Relaxed structures: P-3m1 ZrSe2(0001) on R-3m Bi2Te2Se(0001)

4 cells of ZrSe2(0001) on 3 of Bi2Te2Se(0001), with [2-1-10] along [10-10]; the film is strained by −1.8% and −1.8% in the plane and +2.6% along its normal. The learned potential PET-MAD placed the film on the substrate, for up to three pairs of terminations. DFT then relaxed up to 6 Å on each side of the interface, with the rest of the substrate held and the rest of the film rigid, and the same atoms of each slab alone.

The interface (18 Bi, 41 Se, 18 Te and 16 Zr atoms), relaxed in r2SCAN+rVV10:
93
Lattice="0 7.4588 0 -6.4595 -3.7294 0 0 0 67.2" pbc="T T F"
Te -6.451 -3.725 7.057
Te -4.298 0.005 7.057
Te -2.145 3.734 7.057
Bi -4.3 -2.481 8.812
Bi -6.453 1.248 8.812
Bi -2.147 1.248 8.812
Se -6.455 -1.24 10.662
Se -2.148 -1.24 10.662
Se -4.302 2.49 10.662
Bi -4.306 0 12.499
Bi 0 0 12.499
Bi -2.153 3.729 12.499
Te -4.306 -2.486 14.258
Te -2.153 1.243 14.258
Te 0 4.973 14.258
Te -2.153 -1.243 17.362
Te -4.306 2.486 17.362
Te 0 2.486 17.362
Bi -4.306 0 19.121
Bi 0 0 19.121
Bi -2.153 3.729 19.121
Se -4.306 -2.486 20.967
Se -2.153 1.243 20.967
Se 0 4.973 20.967
Bi -2.153 -1.243 22.814
Bi -4.306 2.486 22.814
Bi 0 2.486 22.814
Te -4.306 0 24.573
Te 0 0 24.573
Te -2.153 3.729 24.573
Te -4.306 -2.486 27.677
Te -2.153 1.243 27.677
Te 0 4.972 27.677
Bi -2.153 -1.243 29.436
Bi -4.306 2.486 29.436
Bi 0 2.486 29.436
Se -4.304 -0.003 31.274
Se -0.001 0.001 31.279
Se -2.157 3.728 31.27
Bi -4.311 -2.488 33.119
Bi -2.157 1.244 33.116
Bi -0.002 4.968 33.11
Te -4.326 2.485 34.864
Te -0.003 2.476 34.867
Te -2.139 6.221 34.856
Se -6.373 -3.578 38.232
Se -3.157 -1.717 38.261
Se -6.368 0.165 38.251
Se -3.135 2.009 38.256
Zr -0.983 2.014 39.841
Zr -4.22 3.874 39.845
Zr -0.993 5.746 39.842
Zr -4.22 0.151 39.851
Se -5.299 -1.717 41.442
Se -2.062 0.155 41.44
Se -5.301 2.018 41.443
Se -2.066 3.881 41.435
Se -6.373 -3.58 44.483
Se -3.143 -1.715 44.483
Se -6.373 0.149 44.483
Se -3.143 2.014 44.483
Zr -4.221 0.15 46.083
Zr -0.991 2.015 46.083
Zr -4.221 3.879 46.083
Zr -0.991 5.744 46.083
Se -5.299 -1.715 47.683
Se -2.07 0.15 47.683
Se -5.299 2.015 47.683
Se -2.07 3.879 47.683
Se -6.373 -3.58 50.836
Se -3.143 -1.715 50.836
Se -6.373 0.149 50.836
Se -3.143 2.014 50.836
Zr -4.221 0.15 52.436
Zr -0.991 2.015 52.436
Zr -4.221 3.879 52.436
Zr -0.991 5.744 52.436
Se -5.299 -1.715 54.036
Se -2.07 0.15 54.036
Se -5.299 2.015 54.036
Se -2.07 3.879 54.036
Se -6.377 -3.563 57.043
Se -3.147 -1.698 57.043
Se -6.377 0.167 57.043
Se -3.147 2.031 57.043
Zr -4.229 0.157 58.629
Zr -0.999 2.022 58.629
Zr -4.229 3.887 58.629
Zr -0.999 5.751 58.629
Se -5.303 -1.701 60.222
Se -2.073 0.164 60.222
Se -5.303 2.029 60.222
Se -2.073 3.893 60.222

The strained slab of P-3m1 ZrSe2(0001) alone (32 Se and 16 Zr atoms), relaxed in r2SCAN+rVV10:
48
Lattice="0 7.4588 0 -6.4595 -3.7294 0 0 0 35.84" pbc="T T F"
Se -6.375 -3.578 6.959
Se -3.147 -1.715 6.959
Se -6.375 0.15 6.958
Se -3.147 2.016 6.959
Zr -4.22 0.145 8.554
Zr -0.991 2.009 8.554
Zr -4.22 3.875 8.554
Zr -0.989 5.739 8.552
Se -5.3 -1.714 10.144
Se -2.069 0.151 10.144
Se -5.3 2.016 10.144
Se -2.07 3.881 10.143
Se -6.37 -3.584 13.142
Se -3.14 -1.72 13.142
Se -6.37 0.145 13.142
Se -3.14 2.01 13.142
Zr -4.218 0.146 14.742
Zr -0.989 2.01 14.742
Zr -4.218 3.875 14.742
Zr -0.989 5.74 14.742
Se -5.296 -1.719 16.342
Se -2.067 0.145 16.342
Se -5.296 2.01 16.342
Se -2.067 3.875 16.342
Se -6.37 -3.584 19.496
Se -3.14 -1.72 19.496
Se -6.37 0.145 19.496
Se -3.14 2.01 19.496
Zr -4.218 0.146 21.095
Zr -0.989 2.01 21.095
Zr -4.218 3.875 21.095
Zr -0.989 5.74 21.095
Se -5.296 -1.719 22.695
Se -2.067 0.145 22.695
Se -5.296 2.01 22.695
Se -2.067 3.875 22.695
Se -6.374 -3.567 25.702
Se -3.144 -1.702 25.702
Se -6.374 0.162 25.702
Se -3.144 2.027 25.702
Zr -4.226 0.153 27.288
Zr -0.997 2.018 27.288
Zr -4.226 3.882 27.288
Zr -0.997 5.747 27.288
Se -5.3 -1.705 28.882
Se -2.07 0.16 28.882
Se -5.3 2.024 28.882
Se -2.07 3.889 28.882
